Relaxed structures from a DFT study of benzaldehyde adsorbed on hydroxylated anatase TiO2(001), with 4.7 terminal OH per nm²

They can include metastable forms and reference structures, such as a clean host or a free molecule. Learned potentials proposed many of the starting structures, and made any amorphous part.

A slab (C7H18O79Ti36), relaxed in r2SCAN+rVV10 with the first 63 atoms held:
140
Lattice="11.3252 0 0 0 11.3252 0 0 0 33" pbc="T T F"
H 8.209 0.358 5
H 1.219 0.565 5.51
H 5.074 3.08 5.616
O 7.602 0.597 5.709
H 11.316 2.146 5.725
O 0.296 0.587 5.818
O 3.492 0.589 5.821
H 3.692 1.567 5.768
H 7.426 2.144 5.76
O 11.254 3.138 5.788
O 4.137 3.077 5.883
O 7.269 3.125 5.881
O 0.017 5.879 6.621
O 3.733 5.895 6.627
O 7.56 5.909 6.598
O 11.28 9.149 6.622
O 3.805 9.166 6.598
O 7.571 9.197 6.658
Ti 11.31 4.165 7.205
Ti 3.755 10.856 7.22
Ti 7.536 10.867 7.233
Ti 3.772 4.221 7.28
Ti 7.527 4.213 7.252
Ti 11.322 10.812 7.269
Ti -0.001 7.499 7.414
Ti 3.772 7.538 7.405
Ti 7.549 7.511 7.417
O 9.453 11.131 7.65
O 5.666 11.151 7.643
O 1.909 3.917 7.657
O 9.411 4.004 7.693
O 5.644 4.198 7.778
O 5.663 7.532 7.775
O 9.434 7.519 7.785
O 1.884 7.566 7.78
O 1.871 10.9 7.752
O 3.765 3.738 9.233
O 7.541 3.722 9.218
O 11.323 3.737 9.187
O 7.551 11.246 9.197
O 11.315 11.25 9.237
O 3.781 11.277 9.204
O 3.774 7.502 9.328
O 7.546 7.479 9.333
O 11.324 7.494 9.337
Ti 1.874 3.714 9.639
Ti 9.431 3.734 9.633
Ti 5.655 11.305 9.639
Ti 9.438 11.298 9.65
Ti 5.659 3.75 9.663
Ti 1.887 7.501 9.727
Ti 5.658 7.518 9.728
Ti 9.437 7.51 9.728
Ti 1.89 11.271 9.658
O 1.877 1.839 10.058
O 5.665 1.846 10.059
O 9.434 1.844 10.06
O 1.883 5.615 10.093
O 5.657 5.631 10.125
O 9.435 5.617 10.103
O 1.894 9.389 10.119
O 5.66 9.404 10.093
O 9.427 9.398 10.096
O 5.648 11.286 11.602
O 9.445 11.296 11.637
O 1.879 3.724 11.671
O 5.664 3.723 11.693
O 9.432 3.725 11.678
O 1.885 7.511 11.673
O 5.667 7.517 11.7
O 9.426 7.509 11.688
O 1.884 11.294 11.657
Ti 1.886 9.413 12.039
Ti 5.659 9.409 12.03
Ti 9.43 9.414 12.028
Ti 5.657 1.826 12.08
Ti 1.887 1.861 12.105
Ti 9.437 1.864 12.099
Ti 1.88 5.611 12.098
Ti 5.67 5.585 12.125
Ti 9.432 5.599 12.126
O 3.772 9.414 12.434
O 7.545 9.425 12.425
O 11.321 9.388 12.424
O 3.767 1.845 12.532
O 7.554 1.824 12.509
O 11.322 1.828 12.546
O 3.779 5.628 12.53
O 11.322 5.599 12.542
O 7.541 5.615 12.576
O 5.669 1.399 13.965
O 1.895 6.004 14
O 1.881 9.412 13.992
O 9.434 9.412 13.977
O 5.66 9.47 13.981
O 1.892 1.697 14.089
O 9.417 1.684 14.084
O 5.633 5.763 14.122
O 9.451 5.854 14.072
Ti 7.546 9.408 14.347
Ti 11.317 9.396 14.337
Ti 3.773 9.425 14.353
Ti 0.012 1.435 14.52
Ti 3.796 1.406 14.507
Ti 7.547 1.391 14.476
Ti 0.009 6.075 14.515
Ti 3.774 6.09 14.483
Ti 7.557 6.046 14.561
O 3.811 7.77 15.119
O 7.516 7.762 15.102
O 11.318 7.779 15.142
O 7.59 11.053 15.14
O 11.309 11.077 15.102
O 3.729 11.049 15.168
O 4.106 2.497 15.878
O 7.148 2.54 15.851
O 0.22 5.015 15.92
O 3.426 4.966 15.912
O 11.279 2.471 16.017
H 3.869 3.469 15.955
H 0.08 4.026 16.025
O 7.62 5.08 16.037
H 6.196 2.555 16.073
H 7.545 4.09 16.076
H 2.487 4.954 16.167
H 10.711 2.098 16.751
O 9.747 1.091 17.648
H 0.03 11.2 17.79
C 10.254 11.311 17.798
H 11.281 8.864 17.876
H 10.038 6.719 18.008
C 10.2 8.861 17.967
C 9.505 10.075 17.966
C 9.507 7.662 18.051
C 8.108 10.086 18.075
H 7.59 11.037 18.057
H 7.58 6.744 18.21
C 8.123 7.68 18.166
C 7.425 8.89 18.187
H 6.345 8.886 18.27

A slab (C7H18O79Ti36), relaxed in r2SCAN+rVV10 with the first 63 atoms held:
140
Lattice="11.3252 0 0 0 11.3252 0 0 0 33" pbc="T T F"
H 8.209 0.358 5
H 1.219 0.565 5.51
H 5.074 3.08 5.616
O 7.602 0.597 5.709
H 11.316 2.146 5.725
O 0.296 0.587 5.818
O 3.492 0.589 5.821
H 3.692 1.567 5.768
H 7.426 2.144 5.76
O 11.254 3.138 5.788
O 4.137 3.077 5.883
O 7.269 3.125 5.881
O 0.017 5.879 6.621
O 3.733 5.895 6.627
O 7.56 5.909 6.598
O 11.28 9.149 6.622
O 3.805 9.166 6.598
O 7.571 9.197 6.658
Ti 11.31 4.165 7.205
Ti 3.755 10.856 7.22
Ti 7.536 10.867 7.233
Ti 3.772 4.221 7.28
Ti 7.527 4.213 7.252
Ti 11.322 10.812 7.269
Ti -0.001 7.499 7.414
Ti 3.772 7.538 7.405
Ti 7.549 7.511 7.417
O 9.453 11.131 7.65
O 5.666 11.151 7.643
O 1.909 3.917 7.657
O 9.411 4.004 7.693
O 5.644 4.198 7.778
O 5.663 7.532 7.775
O 9.434 7.519 7.785
O 1.884 7.566 7.78
O 1.871 10.9 7.752
O 3.765 3.738 9.233
O 7.541 3.722 9.218
O 11.323 3.737 9.187
O 7.551 11.246 9.197
O 11.315 11.25 9.237
O 3.781 11.277 9.204
O 3.774 7.502 9.328
O 7.546 7.479 9.333
O 11.324 7.494 9.337
Ti 1.874 3.714 9.639
Ti 9.431 3.734 9.633
Ti 5.655 11.305 9.639
Ti 9.438 11.298 9.65
Ti 5.659 3.75 9.663
Ti 1.887 7.501 9.727
Ti 5.658 7.518 9.728
Ti 9.437 7.51 9.728
Ti 1.89 11.271 9.658
O 1.877 1.839 10.058
O 5.665 1.846 10.059
O 9.434 1.844 10.06
O 1.883 5.615 10.093
O 5.657 5.631 10.125
O 9.435 5.617 10.103
O 1.894 9.389 10.119
O 5.66 9.404 10.093
O 9.427 9.398 10.096
O 5.645 11.286 11.601
O 9.442 11.296 11.637
O 1.875 3.724 11.671
O 5.66 3.723 11.693
O 9.431 3.725 11.678
O 1.883 7.511 11.673
O 5.664 7.517 11.701
O 9.423 7.509 11.688
O 1.881 11.294 11.657
Ti 1.883 9.413 12.039
Ti 5.655 9.408 12.03
Ti 9.427 9.414 12.028
Ti 5.653 1.825 12.079
Ti 1.883 1.862 12.105
Ti 9.434 1.864 12.099
Ti 1.877 5.612 12.098
Ti 5.667 5.585 12.125
Ti 9.43 5.599 12.127
O 3.768 9.415 12.434
O 7.542 9.427 12.424
O 11.318 9.387 12.424
O 3.763 1.846 12.532
O 7.55 1.826 12.509
O 11.319 1.827 12.546
O 3.776 5.628 12.531
O 11.32 5.601 12.543
O 7.539 5.615 12.576
O 5.665 1.394 13.962
O 1.892 6.007 14.001
O 1.878 9.408 13.992
O 9.431 9.412 13.976
O 5.657 9.47 13.981
O 1.887 1.699 14.092
O 9.414 1.684 14.083
O 5.63 5.762 14.122
O 9.448 5.852 14.073
Ti 7.542 9.411 14.345
Ti 11.314 9.394 14.337
Ti 3.77 9.426 14.354
Ti 0.009 1.434 14.52
Ti 3.793 1.406 14.506
Ti 7.543 1.396 14.474
Ti 0.006 6.075 14.517
Ti 3.771 6.09 14.484
Ti 7.554 6.047 14.562
O 3.81 7.771 15.12
O 7.514 7.764 15.098
O 11.311 7.779 15.147
O 7.587 11.057 15.136
O 11.306 11.075 15.101
O 3.725 11.05 15.168
O 7.133 2.55 15.841
O 4.109 2.5 15.874
O 0.219 5.01 15.918
O 3.422 4.966 15.913
O 11.264 2.465 16.021
H 3.867 3.471 15.953
H 0.073 4.023 16.024
O 7.616 5.087 16.042
H 6.179 2.566 16.056
H 7.537 4.097 16.079
H 2.483 4.954 16.167
H 10.662 2.102 16.732
O 9.637 1.107 17.594
H 11.212 11.179 17.768
C 10.115 11.317 17.765
H 11.085 8.851 17.863
C 9.336 10.101 17.946
H 9.796 6.735 18.016
C 10.004 8.872 17.956
H 7.442 11.105 18.032
C 9.286 7.69 18.052
C 7.939 10.143 18.057
H 7.341 6.814 18.224
C 7.902 7.738 18.17
C 7.231 8.963 18.182
H 6.151 8.983 18.268

A slab (C7H18O79Ti36), relaxed in r2SCAN+rVV10 with the first 63 atoms held:
140
Lattice="11.3252 0 0 0 11.3252 0 0 0 33" pbc="T T F"
H 8.209 0.358 5
H 1.219 0.565 5.51
H 5.074 3.08 5.616
O 7.602 0.597 5.709
H 11.316 2.146 5.725
O 0.296 0.587 5.818
O 3.492 0.589 5.821
H 3.692 1.567 5.768
H 7.426 2.144 5.76
O 11.254 3.138 5.788
O 4.137 3.077 5.883
O 7.269 3.125 5.881
O 0.017 5.879 6.621
O 3.733 5.895 6.627
O 7.56 5.909 6.598
O 11.28 9.149 6.622
O 3.805 9.166 6.598
O 7.571 9.197 6.658
Ti 11.31 4.165 7.205
Ti 3.755 10.856 7.22
Ti 7.536 10.867 7.233
Ti 3.772 4.221 7.28
Ti 7.527 4.213 7.252
Ti 11.322 10.812 7.269
Ti -0.001 7.499 7.414
Ti 3.772 7.538 7.405
Ti 7.549 7.511 7.417
O 9.453 11.131 7.65
O 5.666 11.151 7.643
O 1.909 3.917 7.657
O 9.411 4.004 7.693
O 5.644 4.198 7.778
O 5.663 7.532 7.775
O 9.434 7.519 7.785
O 1.884 7.566 7.78
O 1.871 10.9 7.752
O 3.765 3.738 9.233
O 7.541 3.722 9.218
O 11.323 3.737 9.187
O 7.551 11.246 9.197
O 11.315 11.25 9.237
O 3.781 11.277 9.204
O 3.774 7.502 9.328
O 7.546 7.479 9.333
O 11.324 7.494 9.337
Ti 1.874 3.714 9.639
Ti 9.431 3.734 9.633
Ti 5.655 11.305 9.639
Ti 9.438 11.298 9.65
Ti 5.659 3.75 9.663
Ti 1.887 7.501 9.727
Ti 5.658 7.518 9.728
Ti 9.437 7.51 9.728
Ti 1.89 11.271 9.658
O 1.877 1.839 10.058
O 5.665 1.846 10.059
O 9.434 1.844 10.06
O 1.883 5.615 10.093
O 5.657 5.631 10.125
O 9.435 5.617 10.103
O 1.894 9.389 10.119
O 5.66 9.404 10.093
O 9.427 9.398 10.096
O 5.641 11.285 11.609
O 9.463 11.294 11.643
O 1.892 3.722 11.664
O 5.666 3.722 11.694
O 9.383 3.723 11.662
O 1.876 7.511 11.669
O 5.657 7.52 11.699
O 9.455 7.504 11.698
O 1.872 11.296 11.661
Ti 1.867 9.414 12.045
Ti 5.677 9.41 12.032
Ti 5.643 1.829 12.078
Ti 1.876 1.864 12.099
Ti 9.415 1.865 12.084
Ti 1.876 5.613 12.085
Ti 5.664 5.591 12.119
Ti 9.415 5.59 12.116
Ti 9.488 9.411 12.055
O 3.779 9.416 12.434
O 7.57 9.412 12.425
O 3.753 1.828 12.53
O 7.536 1.776 12.488
O 11.305 1.853 12.518
O 3.775 5.626 12.522
O 11.312 5.553 12.51
O 0.018 9.39 12.49
O 7.527 5.651 12.565
O 5.658 1.491 13.988
O 1.883 6.023 13.973
O 1.895 9.389 13.995
O 9.461 9.413 14
O 5.679 9.462 13.986
O 1.869 1.774 14.097
O 9.385 1.817 14.078
O 9.432 5.699 14.075
O 5.622 5.757 14.123
Ti 3.805 9.431 14.334
Ti 7.592 9.398 14.33
Ti 3.773 1.438 14.511
Ti 7.537 1.403 14.463
Ti 11.303 1.52 14.483
Ti 11.311 5.988 14.471
Ti 3.76 6.087 14.469
Ti 0.057 9.391 14.476
Ti 7.546 6.029 14.565
O 11.171 7.668 15.031
O 11.18 11.185 14.955
O 7.552 7.75 15.101
O 3.803 7.77 15.106
O 3.725 11.073 15.127
O 7.607 11.065 15.109
O 4.046 2.485 15.933
O 7.2 2.498 15.917
O 0.35 4.997 15.925
O 3.349 4.977 15.895
H 3.828 3.458 15.991
H 2.381 4.915 16.032
O 7.57 5.063 16.04
O 11.23 2.494 16.076
H 0.151 4.025 16.064
H 7.52 4.071 16.074
H 6.255 2.501 16.157
O 1.044 9.492 16.482
H 10.546 2.264 16.714
H 1.22 7.522 16.895
C 1.58 8.549 17.067
H 2.813 10.847 17.738
C 2.722 8.71 17.942
H 2.9 6.587 18.239
C 3.286 9.973 18.166
C 3.332 7.558 18.452
C 4.457 10.072 18.895
H 4.91 11.042 19.061
C 4.506 7.666 19.178
C 5.066 8.921 19.395
H 4.996 6.778 19.556
H 5.993 9.005 19.95

A slab (C7H18O79Ti36), relaxed in r2SCAN+rVV10 with the first 63 atoms held:
140
Lattice="11.3252 0 0 0 11.3252 0 0 0 33" pbc="T T F"
H 8.209 0.358 5
H 1.219 0.565 5.51
H 5.074 3.08 5.616
O 7.602 0.597 5.709
H 11.316 2.146 5.725
O 0.296 0.587 5.818
O 3.492 0.589 5.821
H 3.692 1.567 5.768
H 7.426 2.144 5.76
O 11.254 3.138 5.788
O 4.137 3.077 5.883
O 7.269 3.125 5.881
O 0.017 5.879 6.621
O 3.733 5.895 6.627
O 7.56 5.909 6.598
O 11.28 9.149 6.622
O 3.805 9.166 6.598
O 7.571 9.197 6.658
Ti 11.31 4.165 7.205
Ti 3.755 10.856 7.22
Ti 7.536 10.867 7.233
Ti 3.772 4.221 7.28
Ti 7.527 4.213 7.252
Ti 11.322 10.812 7.269
Ti -0.001 7.499 7.414
Ti 3.772 7.538 7.405
Ti 7.549 7.511 7.417
O 9.453 11.131 7.65
O 5.666 11.151 7.643
O 1.909 3.917 7.657
O 9.411 4.004 7.693
O 5.644 4.198 7.778
O 5.663 7.532 7.775
O 9.434 7.519 7.785
O 1.884 7.566 7.78
O 1.871 10.9 7.752
O 3.765 3.738 9.233
O 7.541 3.722 9.218
O 11.323 3.737 9.187
O 7.551 11.246 9.197
O 11.315 11.25 9.237
O 3.781 11.277 9.204
O 3.774 7.502 9.328
O 7.546 7.479 9.333
O 11.324 7.494 9.337
Ti 1.874 3.714 9.639
Ti 9.431 3.734 9.633
Ti 5.655 11.305 9.639
Ti 9.438 11.298 9.65
Ti 5.659 3.75 9.663
Ti 1.887 7.501 9.727
Ti 5.658 7.518 9.728
Ti 9.437 7.51 9.728
Ti 1.89 11.271 9.658
O 1.877 1.839 10.058
O 5.665 1.846 10.059
O 9.434 1.844 10.06
O 1.883 5.615 10.093
O 5.657 5.631 10.125
O 9.435 5.617 10.103
O 1.894 9.389 10.119
O 5.66 9.404 10.093
O 9.427 9.398 10.096
O 5.642 11.286 11.602
O 9.446 11.296 11.638
O 1.877 3.724 11.672
O 5.663 3.723 11.693
O 9.421 3.726 11.678
O 1.879 7.511 11.673
O 5.66 7.518 11.7
O 9.425 7.509 11.688
O 1.876 11.293 11.656
Ti 1.881 9.413 12.04
Ti 5.652 9.409 12.03
Ti 9.431 9.415 12.028
Ti 5.652 1.827 12.079
Ti 1.883 1.859 12.109
Ti 9.435 1.866 12.097
Ti 1.875 5.609 12.097
Ti 5.663 5.586 12.124
Ti 9.427 5.6 12.126
O 3.766 9.414 12.436
O 7.543 9.423 12.42
O 11.318 9.384 12.432
O 3.767 1.846 12.531
O 7.549 1.815 12.505
O 11.315 1.839 12.549
O 3.774 5.627 12.53
O 11.316 5.595 12.542
O 7.535 5.621 12.576
O 5.669 1.407 13.971
O 1.889 6.005 13.999
O 1.876 9.413 13.996
O 9.43 9.41 13.978
O 5.657 9.472 13.979
O 1.891 1.681 14.08
O 9.407 1.69 14.083
O 5.627 5.762 14.122
O 9.443 5.855 14.072
Ti 7.542 9.402 14.338
Ti 11.315 9.394 14.347
Ti 3.768 9.425 14.356
Ti 0 1.44 14.526
Ti 3.788 1.406 14.51
Ti 7.539 1.379 14.469
Ti 0.003 6.069 14.514
Ti 3.767 6.089 14.484
Ti 7.548 6.047 14.558
O 3.808 7.769 15.118
O 7.503 7.765 15.113
O 11.306 7.772 15.135
O 11.3 11.089 15.094
O 3.733 11.048 15.168
O 7.595 11.043 15.152
O 4.09 2.495 15.881
O 7.185 2.512 15.875
O 0.218 5 15.913
O 3.413 4.966 15.912
O 11.289 2.457 16.033
H 3.859 3.467 15.959
H 0.077 4.014 16.038
O 7.617 5.072 16.026
H 6.239 2.526 16.114
H 7.559 4.082 16.07
H 2.471 4.949 16.156
H 11.219 1.964 16.899
H 9.225 0.366 17.386
H 8.153 9.622 17.492
H 8.205 7.141 17.726
C 9.071 9.108 17.763
C 10.184 11.301 17.783
C 9.096 7.729 17.904
O 11.116 0.737 18.005
C 10.232 9.858 17.977
C 10.287 7.099 18.248
H 10.316 6.02 18.331
C 0.102 9.217 18.33
C 0.125 7.841 18.46
H 0.992 9.817 18.482
H 1.047 7.334 18.715

A slab (C7H18O79Ti36), relaxed in r2SCAN+rVV10 with the first 63 atoms held:
140
Lattice="11.3252 0 0 0 11.3252 0 0 0 33" pbc="T T F"
H 8.209 0.358 5
H 1.219 0.565 5.51
H 5.074 3.08 5.616
O 7.602 0.597 5.709
H 11.316 2.146 5.725
O 0.296 0.587 5.818
O 3.492 0.589 5.821
H 3.692 1.567 5.768
H 7.426 2.144 5.76
O 11.254 3.138 5.788
O 4.137 3.077 5.883
O 7.269 3.125 5.881
O 0.017 5.879 6.621
O 3.733 5.895 6.627
O 7.56 5.909 6.598
O 11.28 9.149 6.622
O 3.805 9.166 6.598
O 7.571 9.197 6.658
Ti 11.31 4.165 7.205
Ti 3.755 10.856 7.22
Ti 7.536 10.867 7.233
Ti 3.772 4.221 7.28
Ti 7.527 4.213 7.252
Ti 11.322 10.812 7.269
Ti -0.001 7.499 7.414
Ti 3.772 7.538 7.405
Ti 7.549 7.511 7.417
O 9.453 11.131 7.65
O 5.666 11.151 7.643
O 1.909 3.917 7.657
O 9.411 4.004 7.693
O 5.644 4.198 7.778
O 5.663 7.532 7.775
O 9.434 7.519 7.785
O 1.884 7.566 7.78
O 1.871 10.9 7.752
O 3.765 3.738 9.233
O 7.541 3.722 9.218
O 11.323 3.737 9.187
O 7.551 11.246 9.197
O 11.315 11.25 9.237
O 3.781 11.277 9.204
O 3.774 7.502 9.328
O 7.546 7.479 9.333
O 11.324 7.494 9.337
Ti 1.874 3.714 9.639
Ti 9.431 3.734 9.633
Ti 5.655 11.305 9.639
Ti 9.438 11.298 9.65
Ti 5.659 3.75 9.663
Ti 1.887 7.501 9.727
Ti 5.658 7.518 9.728
Ti 9.437 7.51 9.728
Ti 1.89 11.271 9.658
O 1.877 1.839 10.058
O 5.665 1.846 10.059
O 9.434 1.844 10.06
O 1.883 5.615 10.093
O 5.657 5.631 10.125
O 9.435 5.617 10.103
O 1.894 9.389 10.119
O 5.66 9.404 10.093
O 9.427 9.398 10.096
O 1.898 11.293 11.65
O 5.657 11.286 11.608
O 9.432 11.297 11.637
O 1.867 3.72 11.673
O 5.663 3.727 11.696
O 9.447 3.726 11.679
O 1.886 7.504 11.691
O 5.66 7.52 11.688
O 9.436 7.513 11.684
Ti 1.893 9.408 12.038
Ti 5.661 9.412 12.031
Ti 9.432 9.416 12.028
Ti 1.894 1.848 12.112
Ti 5.661 1.834 12.082
Ti 9.435 1.863 12.099
Ti 1.879 5.593 12.109
Ti 5.661 5.598 12.119
Ti 9.434 5.6 12.111
O -0.001 9.428 12.422
O 3.777 9.415 12.435
O 7.548 9.409 12.428
O 3.775 1.845 12.53
O 7.556 1.827 12.508
O -0.001 5.63 12.536
O 3.763 5.618 12.54
O 11.319 1.815 12.557
O 7.548 5.614 12.556
O 5.678 1.433 13.977
O 1.883 9.427 13.985
O 5.663 9.418 13.987
O 9.442 9.404 13.976
O 1.9 1.642 14.071
O 9.411 1.696 14.084
O 1.873 5.853 14.083
O 5.645 5.879 14.069
O 9.453 5.883 14.057
Ti -0.001 9.444 14.335
Ti 3.776 9.409 14.357
Ti 7.549 9.389 14.351
Ti 0.004 1.446 14.522
Ti 3.796 1.384 14.51
Ti 7.55 1.377 14.481
Ti 3.777 6.081 14.502
Ti 7.548 6.066 14.533
Ti 11.313 6.118 14.51
O 0.024 7.786 15.126
O 3.741 7.764 15.135
O 7.588 11.038 15.134
O 11.316 11.078 15.127
O 7.56 7.77 15.155
O 3.753 11.03 15.168
O 4.06 2.438 15.913
O 7.212 2.481 15.915
H 4.05 3.442 15.913
H 11.007 3.455 15.935
O 3.764 4.965 15.927
O 7.573 5.022 15.938
O 11.305 2.518 15.957
H 7.513 4.029 16.015
O 11.261 5.128 16.048
H 6.292 2.429 16.228
H 2.948 4.835 16.488
H 1.372 3.46 17.114
C 0.558 5.217 17.318
O 1.677 4.356 17.353
H 0.966 6.227 17.441
H 9.325 6.059 17.472
C 9.597 5.438 18.316
C 10.876 4.893 18.396
H 7.661 5.573 19.216
C 8.658 5.159 19.298
H 0.89 3.672 19.548
C 11.217 4.084 19.476
C 8.995 4.342 20.371
C 10.275 3.808 20.46
H 8.261 4.12 21.136
H 10.543 3.172 21.294
